Relaxed structures from a DFT study of an O vacancy near the interface of amorphous HfO2 on amorphous Al2O3

They can include metastable forms and reference structures, such as a clean host or a free molecule. Learned potentials proposed many of the starting structures, and made any amorphous part.

A reaction's end (Al52HHf40O157, charge +1), relaxed in r2SCAN:
250
Lattice="11 0 0 0 11 0 0 0 23.3476" pbc="T T T"
Al 7.759 5.727 0.029
Al 3.301 7.149 0.02
O 0.731 4.504 0.154
Hf 0.032 6.54 0.249
Hf 1.184 9.489 0.326
Hf 4.684 2.282 0.422
O 2.41 0.157 0.529
O 9.644 3.067 0.517
O 3.746 5.441 0.531
O 7.075 7.25 0.662
Hf 8.157 1.808 0.805
Hf 4.495 9.987 0.978
Hf 8.046 8.934 1.086
O 1.702 7.596 1.205
O 10.015 8.197 1.16
O 4.393 7.822 1.34
O 8.575 10.953 1.501
O 0.959 1.918 1.667
O 7.449 5.007 1.662
Hf 5.336 5.804 1.841
O 6.293 9.814 1.805
O 5.049 3.732 1.95
O 4.396 1.129 2.002
O 10.165 5.615 2.047
Hf 0.039 3.741 2.139
O 0.853 9.867 2.343
O 7.043 1.731 2.615
Hf 2.317 0.707 2.741
O 3.41 9.916 2.67
O 1.629 4.385 3.002
Hf 2.888 7.973 3.072
Hf 10.658 8.338 3.131
O 8.427 9.008 3.182
O 3.857 6.233 3.273
Hf 8.452 5.243 3.388
Hf 7.335 10.858 3.385
Hf 5.264 2.568 3.623
O 9.504 3.458 3.554
O 6.48 6.441 3.61
O 1.157 7.181 3.776
O 3.453 1.802 4.12
O 9.432 6.974 4.178
O 1.236 0.844 4.427
O 7.017 3.904 4.356
O 8.941 0.485 4.483
Hf 2.589 5.113 4.549
O 4.464 4.187 4.575
Hf 7.537 7.895 4.734
O 6.269 9.592 4.672
Hf 8.377 2.432 5.049
O 3.316 8.405 4.97
O 10.766 9.133 4.991
O 6.44 1.455 5.111
Hf 10.761 0.092 5.486
O 1.869 3.503 5.542
Hf 5.809 5.36 5.528
O 7.825 5.956 5.637
Hf 4.632 9.347 6.015
O 4.148 0.253 6.071
Hf 2.61 1.636 6.077
O 10.255 2.033 6.137
O 10.221 5.144 6.116
O 1.552 6.084 6.098
Hf 10.736 7.202 6.065
O 5.831 7.504 6.179
O 8.497 8.648 6.246
O 1.425 0.032 6.816
O 4.361 2.818 6.915
O 8.148 3.227 6.855
Hf 0.752 4.188 7.08
H 5.994 7.281 7.109
Hf 5.647 1.26 7.208
O 1.02 8.239 7.329
Hf 8.541 5.139 7.445
O 9.931 10.631 7.428
O 7.754 0.885 7.479
O 6.351 5.08 7.477
Hf 7.957 9.896 7.614
O 5.913 10.141 7.646
O 1.625 2.448 7.829
Hf 2.652 6.973 7.76
O 9.668 6.985 7.801
O 3.764 8.721 7.858
Hf 9.47 1.825 8.069
O 10.119 3.829 8.383
Hf 0.686 9.961 8.383
Hf 4.863 4.126 8.522
O 1.469 5.445 8.484
O 3.905 0.829 8.649
O 6.006 2.437 8.866
O 4.133 5.978 9.262
O 0.024 0.853 9.365
O 8.433 9.266 9.387
Hf 4.316 9.978 9.445
O 8.437 5.518 9.484
Hf 2.232 1.699 9.631
O 3.214 3.567 9.65
O 2.163 10.387 9.749
Hf 9.478 7.357 9.845
O 0.048 8.697 9.919
O 8.872 2.22 9.965
O 2.31 7.357 9.999
O 5.812 8.484 9.992
Hf 2.21 5.249 10.346
O 5.908 10.999 10.38
O 0.826 3.776 10.546
Hf 9.596 4.077 10.514
Hf 5.612 1.972 10.823
O 5.623 4.047 10.765
Hf 4.543 7.19 10.883
O 10.565 6.057 10.995
Hf 7.272 9.627 11.069
O 3.734 1.535 11.23
Hf 10.207 0.86 11.291
O 3.689 9.028 11.264
Hf 1.56 8.93 11.393
O 8.407 7.877 11.477
O 1.302 1.454 11.591
O 8.27 0.293 11.751
O 8.254 4.461 12.015
Al 6.518 4.787 12.044
O 3.251 5.952 12.025
O 6.156 6.533 12.022
O 10.176 2.721 12.097
O 10.989 10.132 12.098
Al 0.886 3.182 12.229
Al 2.764 1.222 12.724
O 6.475 2.091 12.658
Al 10.766 6.286 12.761
O 1.139 7.463 12.824
Al 7.514 7.344 12.968
O 6.868 9.11 12.995
O 0.671 4.787 13.085
O 2.136 10.457 13.203
Al 8.128 1.347 13.31
O 2.26 2.918 13.36
O 9.09 6.336 13.548
O 4.26 0.647 13.633
Al 2.768 6.608 13.642
O 9.834 0.749 13.668
O 6.587 4.601 13.835
Al 0.341 10.682 13.873
Al 8.376 4.556 13.964
O 3.556 8.203 13.989
Al 5.634 1.564 14.164
O 8.638 2.822 14.276
Al 3.592 10.025 14.256
O 7.028 0.492 14.507
O 4.381 5.874 14.486
Al 1.535 4.095 14.678
O 6.766 7.305 14.731
Al 6.842 9.728 14.664
O 0.872 1.207 14.883
Al 10.223 2.124 14.909
Al 4.91 7.541 15.02
Al 5.395 4.614 15.12
O 1.954 5.845 15.075
O 10.826 9.638 15.204
O 10.84 3.817 15.332
O 5.188 9.507 15.291
O 5.232 2.805 15.377
O 8.226 9.184 15.621
O 8.423 5.2 15.789
O 3.075 10.816 15.771
Al 8.205 7.306 15.892
Al 2.196 1.349 16.04
O 2.411 3.204 15.99
O 9.979 7.077 16.204
O 9.648 1.215 16.317
Al 10.248 5.185 16.43
Al 9.327 10.415 16.353
Al 0.06 8.451 16.494
O 4.306 7.349 16.681
Al 2.283 6.261 16.815
O 5.849 4.888 16.875
Al 4.344 10.312 17
Al 5.511 2.403 17.153
O 1.624 7.922 17.152
O 5.308 0.729 17.34
Al 7.636 4.663 17.325
O 7.253 2.852 17.357
O 0.729 5.502 17.352
O 7.354 7.168 17.484
Al 8.517 1.657 17.564
O 10.354 9.691 17.629
O 8.022 10.977 17.614
O 2.488 1.555 17.75
Al 2.536 3.396 17.784
Al 5.609 7.626 17.818
O 9.587 4.385 17.938
O 3.195 5.181 17.912
O 5.519 9.343 18.029
O 2.958 10.075 18.202
O 4.416 3.169 18.422
Al 4.91 4.984 18.455
Al 2.115 8.661 18.686
Al 6.863 10.264 18.692
O 1.165 3.543 18.955
Al 0.154 5.045 19.026
O 9.127 2.059 19.142
O 7.608 5.124 19.069
Al 2.685 0.511 19.25
O 5.323 6.586 19.184
Al 10.692 10.375 19.231
Al 7.996 6.974 19.272
O 9.716 6.893 19.515
O 7.634 8.866 19.508
O 0.854 0.633 19.553
Al 8.812 3.846 19.59
O 0.681 8.991 19.686
O 3.056 7.916 19.947
O 1.108 6.254 19.97
O 6.699 0.435 20.098
Al 0.998 2.303 20.199
O 2.752 1.993 20.296
O 5.361 4.441 20.291
Al 3.98 3.214 20.39
O 9.445 10.778 20.389
Al 8.262 1.282 20.535
Al 10.999 7.56 20.459
O 3.774 10.645 20.548
O 10.257 4.245 20.553
Al 2.681 6.308 20.781
O 7.848 3.049 20.888
Al 5.719 6.097 20.999
O 7.26 6.98 21.014
O 2.979 4.533 21.13
Al 3.973 8.89 21.143
Al 7.238 8.72 21.212
Al 5.281 0.308 21.258
O 5.066 2.25 21.438
O 5.654 9.374 21.557
Al 6.387 3.502 21.659
O 4.314 6.968 21.73
O 0.462 2.411 21.909
Al 9.537 10.612 22.13
O 0.065 8.089 22.181
O 8.463 0.99 22.316
Al 10.352 3.865 22.348
O 1.927 6.347 22.441
O 8.382 9.295 22.445
O 6.377 5.105 22.451
O 9.416 5.537 22.754
O 3.098 8.957 22.787
Al 2.49 4.558 22.901
O 0.068 10.948 22.89
O 5.168 0.39 23.041
O 2.81 2.796 23.237
Al 1.335 1.546 23.273
O 6.622 2.73 23.317

A reaction's end (Al52HHf40O157, charge +1), relaxed in r2SCAN:
250
Lattice="11 0 0 0 11 0 0 0 23.3476" pbc="T T T"
Al 3.33 7.128 0.019
O 0.758 4.494 0.135
Hf 0.072 6.534 0.207
Hf 1.191 9.475 0.348
Hf 4.688 2.294 0.448
O 2.419 0.149 0.538
O 9.671 3.074 0.51
O 3.774 5.419 0.535
O 7.134 7.239 0.626
Hf 8.168 1.838 0.812
Hf 4.525 9.968 0.94
O 10.094 8.225 1.124
Hf 8.102 8.913 1.068
O 1.74 7.575 1.2
O 4.438 7.78 1.341
O 8.592 10.971 1.464
O 7.51 4.963 1.591
O 0.973 1.908 1.673
Hf 5.407 5.803 1.831
O 6.328 9.787 1.754
O 4.415 1.147 2.021
O 5.071 3.755 2.007
O 10.251 5.681 2.036
Hf 0.07 3.751 2.125
O 0.902 9.81 2.366
O 3.46 9.902 2.623
Hf 2.326 0.671 2.736
O 7.066 1.738 2.662
O 1.68 4.345 2.99
Hf 2.975 7.951 3.063
Hf 10.75 8.161 3.101
O 8.464 8.989 3.139
Hf 7.389 10.831 3.313
Hf 8.446 5.255 3.352
O 3.99 6.222 3.381
O 9.54 3.469 3.523
O 6.627 6.462 3.482
Hf 5.269 2.574 3.654
O 1.295 7.04 3.729
O 3.443 1.787 4.132
O 9.463 6.94 4.191
O 7.065 3.967 4.324
O 1.211 0.809 4.423
O 8.909 0.493 4.493
Hf 2.542 5.152 4.549
Hf 7.508 7.935 4.724
O 6.35 9.732 4.694
O 4.471 4.153 4.759
O 3.25 8.527 4.934
O 10.839 9.06 4.92
Hf 8.371 2.467 5.03
O 6.384 1.618 5.23
Hf 10.712 0.013 5.454
O 1.88 3.509 5.556
Hf 5.784 5.56 5.57
O 7.811 6.019 5.693
O 5.777 7.56 5.863
Hf 2.505 1.535 6.035
Hf 4.652 9.279 6.021
O 4.132 0.255 6.103
O 10.248 1.994 6.122
H 4.307 3.423 6.094
O 1.499 6.089 6.112
Hf 10.621 7.209 6.117
O 10.185 5.135 6.152
O 8.601 8.643 6.199
O 1.371 10.969 6.79
O 4.27 2.86 6.928
O 8.162 3.201 6.866
Hf 0.739 4.186 7.086
Hf 5.653 1.217 7.217
O 6.318 5.013 7.449
O 0.954 8.224 7.357
O 9.902 10.607 7.411
O 7.728 0.838 7.516
Hf 8.49 5.121 7.457
Hf 7.937 9.843 7.586
O 5.892 10.134 7.662
O 1.588 2.404 7.812
Hf 2.607 6.982 7.772
O 9.599 6.974 7.846
O 3.72 8.729 7.858
Hf 9.455 1.81 8.05
O 10.111 3.812 8.396
Hf 0.645 9.952 8.401
O 1.449 5.443 8.501
Hf 4.886 4.217 8.639
O 3.884 0.849 8.653
O 5.949 2.444 8.851
O 4.114 6.019 9.33
O 10.985 0.835 9.364
O 8.392 9.25 9.374
Hf 4.279 9.981 9.436
O 8.398 5.489 9.503
Hf 2.212 1.717 9.624
O 3.183 3.589 9.642
O 2.135 10.393 9.742
Hf 9.444 7.344 9.868
O 0.001 8.701 9.939
O 8.844 2.211 9.96
O 2.263 7.369 10.029
O 5.772 8.505 10.029
O 5.881 0.006 10.377
Hf 2.167 5.263 10.37
O 0.807 3.763 10.548
Hf 9.575 4.057 10.508
O 5.623 4.067 10.744
Hf 5.595 1.959 10.813
Hf 4.507 7.225 10.938
O 10.554 6.049 10.998
Hf 7.245 9.63 11.065
O 3.717 1.56 11.232
Hf 10.18 0.855 11.287
O 3.648 9.062 11.277
Hf 1.526 8.937 11.406
O 8.379 7.883 11.488
O 1.282 1.448 11.586
O 8.243 0.297 11.755
O 8.24 4.459 12.024
Al 6.509 4.793 12.047
O 3.225 5.949 12.047
O 6.134 6.537 12.037
O 10.152 2.711 12.099
O 10.959 10.134 12.111
Al 0.862 3.172 12.23
Al 2.744 1.222 12.718
O 6.453 2.108 12.651
Al 10.747 6.283 12.767
O 1.116 7.465 12.838
Al 7.491 7.351 12.979
O 6.838 9.115 12.995
O 0.654 4.783 13.081
O 2.114 10.46 13.208
Al 8.111 1.357 13.31
O 2.239 2.913 13.358
O 4.243 0.648 13.624
O 9.072 6.341 13.552
O 9.81 0.75 13.677
Al 2.747 6.612 13.655
O 6.57 4.606 13.838
Al 0.32 10.688 13.879
Al 8.361 4.559 13.966
O 3.549 8.205 13.983
Al 5.613 1.574 14.155
O 8.621 2.826 14.282
Al 3.577 10.029 14.251
O 7.005 0.503 14.502
O 4.364 5.879 14.499
Al 1.52 4.092 14.676
O 6.753 7.307 14.736
Al 6.828 9.74 14.662
O 0.856 1.21 14.885
Al 10.206 2.126 14.912
Al 4.9 7.545 15.024
Al 5.383 4.62 15.125
O 1.935 5.842 15.078
O 10.815 9.641 15.211
O 10.827 3.819 15.331
O 5.175 9.511 15.292
O 5.217 2.81 15.376
O 8.215 9.19 15.612
O 8.415 5.205 15.788
O 3.067 10.819 15.768
Al 8.199 7.31 15.889
Al 2.185 1.349 16.037
O 2.401 3.204 15.986
O 9.973 7.08 16.203
O 9.64 1.217 16.321
Al 10.239 5.188 16.429
Al 9.319 10.417 16.352
Al 0.052 8.454 16.5
O 4.302 7.36 16.686
Al 2.27 6.259 16.816
O 5.847 4.896 16.874
Al 4.344 10.31 16.992
Al 5.505 2.401 17.148
O 1.62 7.922 17.15
O 5.304 0.729 17.338
Al 7.633 4.663 17.325
O 7.244 2.854 17.354
O 0.721 5.501 17.352
O 7.355 7.177 17.485
Al 8.507 1.658 17.564
O 10.341 9.691 17.632
O 8.013 10.979 17.611
O 2.49 1.553 17.744
Al 2.539 3.393 17.778
Al 5.611 7.631 17.817
O 9.582 4.38 17.932
O 3.192 5.182 17.906
O 5.519 9.346 18.029
O 2.964 10.072 18.196
O 4.412 3.171 18.413
Al 4.908 4.987 18.45
Al 2.124 8.659 18.681
Al 6.862 10.266 18.695
O 1.172 3.54 18.95
Al 0.158 5.038 19.024
O 9.12 2.061 19.137
O 7.613 5.131 19.068
Al 2.693 0.506 19.243
O 5.324 6.589 19.181
Al 10.694 10.377 19.23
Al 8.005 6.981 19.267
O 0.862 0.631 19.546
O 9.725 6.891 19.504
O 7.636 8.871 19.511
Al 8.814 3.847 19.586
O 0.686 8.992 19.67
O 3.062 7.917 19.948
O 1.118 6.248 19.966
O 6.704 0.435 20.104
Al 1.008 2.298 20.193
O 2.762 1.986 20.289
O 5.366 4.439 20.276
Al 3.989 3.209 20.378
Al 0.011 7.56 20.441
O 9.456 10.793 20.394
Al 8.267 1.287 20.537
O 10.268 4.233 20.54
O 3.787 10.638 20.545
Al 2.695 6.302 20.772
O 7.853 3.056 20.889
Al 5.733 6.094 20.984
O 7.274 6.983 21.011
O 2.99 4.526 21.121
Al 3.986 8.885 21.146
Al 7.249 8.725 21.218
Al 5.283 0.321 21.26
O 5.075 2.251 21.428
O 5.665 9.378 21.585
Al 6.386 3.498 21.654
O 4.332 6.963 21.723
O 0.475 2.399 21.903
Al 9.552 10.636 22.137
O 0.098 8.082 22.157
O 8.477 1.015 22.321
Al 10.377 3.856 22.335
O 6.389 5.104 22.432
O 1.957 6.338 22.434
O 8.412 9.303 22.428
O 9.454 5.53 22.723
O 3.126 8.945 22.799
Al 2.516 4.547 22.895
O 0.086 10.947 22.901
O 5.162 0.414 23.042
O 2.821 2.784 23.236
Al 1.339 1.531 23.276
O 6.619 2.735 23.324
Al 7.793 5.72 23.325

A reaction's end (Al52HHf40O157, charge +1), relaxed in r2SCAN:
250
Lattice="11 0 0 0 11 0 0 0 23.3476" pbc="T T T"
Al 3.301 7.16 0.021
O 0.746 4.516 0.144
Hf 0.044 6.554 0.227
Hf 1.184 9.498 0.349
Hf 4.69 2.307 0.446
O 2.412 0.166 0.547
O 9.666 3.08 0.514
O 3.751 5.454 0.532
O 7.101 7.256 0.635
Hf 8.165 1.84 0.816
Hf 4.506 9.993 0.968
O 10.053 8.237 1.141
Hf 8.059 8.94 1.092
O 1.724 7.592 1.186
O 4.41 7.834 1.329
O 8.581 10.977 1.485
O 7.483 4.981 1.601
O 0.974 1.933 1.682
Hf 5.357 5.835 1.843
O 6.305 9.825 1.799
O 4.404 1.169 2.021
O 5.063 3.772 1.969
O 10.199 5.668 2.032
Hf 0.056 3.769 2.134
O 0.895 9.823 2.372
O 7.067 1.768 2.643
O 3.445 9.942 2.662
Hf 2.346 0.725 2.756
O 1.655 4.381 3.007
Hf 2.889 8.007 3.073
Hf 10.668 8.267 3.129
O 8.433 9.009 3.169
Hf 8.427 5.267 3.347
O 3.897 6.29 3.314
Hf 7.364 10.877 3.366
O 9.527 3.485 3.536
O 6.586 6.456 3.508
Hf 5.276 2.648 3.665
O 1.194 7.124 3.75
O 3.469 1.838 4.147
O 9.427 6.958 4.202
O 7.048 3.959 4.349
O 1.254 0.845 4.44
O 8.953 0.519 4.479
O 4.469 4.258 4.628
Hf 2.562 5.163 4.556
Hf 7.467 7.923 4.747
O 6.33 9.716 4.723
Hf 8.383 2.476 5.027
O 3.221 8.523 4.963
O 10.79 9.123 4.961
O 6.436 1.544 5.153
Hf 10.762 0.081 5.467
O 1.87 3.538 5.57
Hf 5.761 5.507 5.607
O 7.788 6.007 5.718
O 5.744 7.527 5.908
Hf 4.643 9.27 6.027
O 4.155 0.247 6.107
Hf 2.619 1.645 6.084
O 10.261 2.033 6.145
O 1.474 6.099 6.117
Hf 10.618 7.218 6.087
O 10.168 5.143 6.155
O 8.56 8.635 6.224
O 1.415 0.052 6.835
O 4.325 2.798 6.947
O 8.138 3.205 6.87
Hf 0.732 4.215 7.095
Hf 5.654 1.243 7.163
O 0.955 8.25 7.339
O 9.922 10.621 7.422
O 7.746 0.843 7.478
O 6.307 5.027 7.516
Hf 8.484 5.125 7.464
Hf 7.943 9.855 7.597
Hf 2.582 6.999 7.746
O 5.892 10.139 7.702
O 9.615 6.983 7.841
O 1.628 2.48 7.859
O 3.699 8.753 7.864
Hf 9.45 1.81 8.04
O 10.089 3.815 8.396
Hf 0.686 9.988 8.379
Hf 4.822 4.051 8.539
O 1.438 5.471 8.536
H 5.309 6.537 8.54
O 3.859 0.88 8.722
O 5.985 2.404 8.87
O 4.551 6.227 9.066
O 0.001 0.846 9.378
O 8.445 9.253 9.387
Hf 4.29 10.011 9.428
O 8.433 5.511 9.525
Hf 2.193 1.79 9.666
O 3.148 3.819 9.719
Hf 9.49 7.353 9.845
O 2.138 10.397 9.783
O 0.099 8.649 9.943
O 8.84 2.187 9.97
O 2.453 7.26 9.974
O 5.8 8.504 10.038
O 5.872 10.993 10.437
O 0.753 3.612 10.507
Hf 9.548 4.015 10.5
Hf 1.904 5.307 10.514
Hf 5.611 1.962 10.841
O 5.63 4.037 10.751
O 10.678 6.006 10.94
Hf 4.51 7.24 10.942
Hf 7.263 9.614 11.062
Hf 10.174 0.842 11.292
O 3.704 1.653 11.25
O 3.669 9.059 11.283
Hf 1.544 8.996 11.421
O 8.435 7.86 11.488
O 1.274 1.403 11.628
O 8.253 0.284 11.764
O 8.244 4.45 12.021
Al 6.506 4.789 12.037
O 3.256 5.921 12.015
O 6.15 6.537 12.033
O 10.131 2.691 12.137
O 10.96 10.118 12.123
Al 0.847 3.109 12.239
Al 2.76 1.218 12.729
O 6.472 2.094 12.673
Al 10.769 6.279 12.741
O 1.146 7.447 12.78
O 0.747 4.792 12.959
Al 7.52 7.335 12.967
O 6.878 9.098 12.992
O 2.123 10.439 13.207
Al 8.116 1.343 13.322
O 2.231 2.891 13.372
O 9.119 6.307 13.528
O 4.257 0.631 13.612
Al 2.789 6.584 13.636
O 9.809 0.73 13.695
O 6.58 4.603 13.831
Al 0.323 10.682 13.893
Al 8.367 4.541 13.964
O 3.569 8.186 13.959
Al 5.623 1.557 14.168
Al 3.595 10.011 14.248
O 8.615 2.811 14.301
O 7.013 0.485 14.512
O 4.378 5.869 14.49
Al 1.551 4.079 14.663
O 6.778 7.297 14.728
Al 6.844 9.723 14.659
O 0.859 1.2 14.889
Al 10.209 2.12 14.911
O 1.94 5.834 15.049
Al 4.92 7.538 15.016
Al 5.399 4.612 15.121
O 10.824 9.629 15.215
O 10.833 3.843 15.251
O 5.186 9.495 15.273
O 5.218 2.807 15.37
O 8.225 9.186 15.623
O 8.419 5.201 15.779
O 3.073 10.808 15.757
Al 8.2 7.315 15.906
Al 2.189 1.338 16.041
O 2.397 3.194 15.986
O 9.973 7.078 16.201
O 9.654 1.222 16.332
Al 10.239 5.185 16.409
Al 9.321 10.42 16.362
Al 0.051 8.45 16.509
O 4.313 7.359 16.673
Al 2.269 6.252 16.802
O 5.855 4.891 16.87
Al 4.34 10.31 16.998
Al 5.506 2.404 17.146
O 1.622 7.914 17.146
O 5.298 0.732 17.307
Al 7.642 4.654 17.321
O 0.722 5.489 17.329
O 7.247 2.849 17.352
O 7.352 7.18 17.488
Al 8.513 1.659 17.57
O 10.345 9.693 17.637
O 8.015 10.98 17.612
O 2.49 1.548 17.745
Al 2.543 3.388 17.78
Al 5.608 7.635 17.819
O 9.584 4.367 17.911
O 3.196 5.179 17.886
O 5.524 9.352 18.026
O 2.956 10.074 18.193
O 4.412 3.17 18.407
Al 4.91 4.985 18.448
Al 2.119 8.657 18.681
Al 6.872 10.261 18.703
O 1.17 3.543 18.943
Al 0.159 5.045 19.015
O 9.127 2.059 19.143
O 7.62 5.128 19.06
O 5.32 6.588 19.176
Al 10.694 10.379 19.24
Al 2.688 0.509 19.251
Al 8.004 6.977 19.272
O 9.728 6.883 19.493
O 7.644 8.868 19.514
O 0.858 0.637 19.552
Al 8.818 3.846 19.587
O 0.684 8.99 19.673
O 1.123 6.259 19.944
O 3.066 7.924 19.941
O 6.704 0.441 20.097
Al 1.002 2.309 20.199
O 2.756 1.999 20.285
O 5.363 4.443 20.27
Al 3.984 3.218 20.388
Al 0.005 7.557 20.446
O 9.451 10.787 20.399
Al 8.267 1.288 20.543
O 10.271 4.242 20.536
O 3.783 10.65 20.538
Al 2.69 6.315 20.775
O 7.853 3.059 20.884
Al 5.719 6.099 20.989
O 7.265 6.982 21.007
O 2.987 4.539 21.122
Al 3.977 8.896 21.146
Al 7.244 8.723 21.223
Al 5.283 0.322 21.262
O 5.074 2.255 21.425
O 5.66 9.385 21.561
Al 6.389 3.501 21.654
O 4.321 6.977 21.723
O 0.474 2.416 21.909
Al 9.54 10.629 22.145
O 0.062 8.089 22.159
O 8.471 1.012 22.321
Al 10.367 3.873 22.343
O 6.378 5.108 22.428
O 1.935 6.356 22.423
O 8.387 9.309 22.445
O 9.433 5.54 22.726
O 3.101 8.969 22.784
Al 2.503 4.569 22.898
O 0.073 10.959 22.904
O 5.159 0.412 23.043
O 2.819 2.806 23.237
Al 1.34 1.555 23.287
O 6.623 2.737 23.315
Al 7.77 5.733 23.339
